Relaxed crystal structures

TiV2O7 (P63/mmc), relaxed in r2SCAN:
{"group": "P6_3/mmc", "cell": {"a": 5.486, "c": 13.8}, "sites": [["Ti", "2a", 0, 0, 0], ["V", "4f", "1/3", "2/3", 0.1222], ["O", "12k", 0.1662, 0.3324, 0.0817], ["O", "2c", "1/3", "2/3", 0.25]]}

TiSi2O6 (I4/mmm), relaxed in r2SCAN:
{"group": "I4/mmm", "cell": {"a": 9.264, "c": 9.495}, "sites": [["Ti", "4d", 0, 0.5, 0.25], ["Si", "8j", 0.2585, 0.5, 0], ["O", "8h", 0.3573, 0.3573, 0], ["O", "16n", 0, 0.3423, 0.3608]]}

TiV2O7 (Amm2), relaxed in r2SCAN:
{"group": "Amm2", "cell": {"a": 7.781, "b": 14.982, "c": 7.191}, "sites": [["Ti", "4d", 0, 0.2407, 0.27], ["V", "8f", 0.278, 0.1169, -0.0063], ["O", "4d", 0, 0.2871, 0], ["O", "4c", 0.2517, 0, -0.0209], ["O", "4e", 0.5, 0.1414, -0.0017], ["O", "8f", 0.1826, 0.1553, 0.1836], ["O", "8f", 0.1853, 0.1654, 0.8137]]}

Ti2V2O9 (I4/m), relaxed in r2SCAN:
{"group": "I4/m", "cell": {"a": 6.329, "c": 13.095}, "sites": [["Ti", "4e", 0, 0, 0.1365], ["V", "4d", 0, 0.5, 0.25], ["O", "2a", 0, 0, 0], ["O", "16i", 0.2869, 0.0542, 0.1749]]}

Ti2V2O9 (R-3m), relaxed in r2SCAN:
{"group": "R-3m", "cell": {"a": 6.016, "c": 24.312}, "sites": [["Ti", "6c", 0, 0, 0.0744], ["V", "6c", 0, 0, 0.2288], ["O", "3a", 0, 0, 0], ["O", "6c", 0, 0, 0.1612], ["O", "18h", 0.1559, 0.8441, 0.7473]]}

TiV2O7 (C2/m), relaxed in r2SCAN:
{"group": "C2/m", "cell": {"a": 15.101, "b": 5.485, "c": 9.286, "beta": 98.28}, "sites": [["Ti", "4i", 0.0975, 0, 0.9081], ["V", "4i", 0.182, 0.5, 0.1354], ["V", "4i", 0.9954, 0.5, 0.6885], ["O", "2a", 0, 0, 0], ["O", "4i", 0.2087, 0, 0.8047], ["O", "8j", 0.1552, 0.2503, 0.0323], ["O", "8j", 0.0457, 0.2523, 0.7639], ["O", "4i", 0.1167, 0.5, 0.2827], ["O", "2d", 0, 0.5, 0.5]]}

TiV2O7 (C2), relaxed in r2SCAN:
{"group": "C2", "cell": {"a": 15.089, "b": 5.421, "c": 9.189, "beta": 98.7}, "sites": [["Ti", "4c", 0.0977, 0.002, 0.9082], ["V", "4c", 0.1819, 0.5107, 0.1356], ["V", "4c", 0.9955, 0.4847, 0.6883], ["O", "2a", 0, 0.0107, 0], ["O", "4c", 0.2088, 0.9828, 0.8048], ["O", "4c", 0.1485, 0.2904, 1.0093], ["O", "4c", 0.1618, 0.7893, 0.0555], ["O", "4c", 0.0418, 0.2143, 0.741], ["O", "4c", 0.0501, 0.7088, 0.7869], ["O", "4c", 0.1167, 0.4822, 0.283], ["O", "2b", 0, 0.5353, 0.5]]}
